Relaxed crystal structures

LiMn2F5 (Cmcm), relaxed in r2SCAN+U:
{"group": "Cmcm", "cell": {"a": 4.069, "b": 10.36, "c": 10.261}, "sites": [["Li", "4c", 0, 0.1775, 0.25], ["Mn", "8f", 0, 0.1398, 0.5699], ["F", "4c", 0, 0.7607, 0.25], ["F", "8f", 0, 0.0533, 0.1167], ["F", "8f", 0, 0.308, 0.0696]]}

BeMnF4 (Cmcm), relaxed in r2SCAN+U:
{"group": "Cmcm", "cell": {"a": 5.355, "b": 7.847, "c": 6.792}, "sites": [["Mn", "4a", 0, 0, 0], ["Be", "4c", 0, 0.3604, 0.25], ["F", "8f", 0, 0.2557, 0.0608], ["F", "8g", 0.2438, 0.4737, 0.25]]}

BeMnF4 (Pnma), relaxed in r2SCAN+U:
{"group": "Pnma", "cell": {"a": 8.978, "b": 6.869, "c": 4.748}, "sites": [["Mn", "4a", 0, 0, 0], ["Be", "4c", 0.1795, 0.25, 0.4883], ["F", "4c", 0.1219, 0.25, 0.8004], ["F", "4c", 0.3548, 0.25, 0.4589], ["F", "8d", 0.1243, 0.0638, 0.3464]]}

BeMnF4 (Cmcm), relaxed in r2SCAN+U:
{"group": "Cmcm", "cell": {"a": 6.583, "b": 5.958, "c": 6.549}, "sites": [["Mn", "4c", 0, 0.6249, 0.25], ["Be", "4c", 0, 0.1348, 0.25], ["F", "8g", 0.1886, 0.9849, 0.25], ["F", "8f", 0, 0.2936, 0.0611]]}
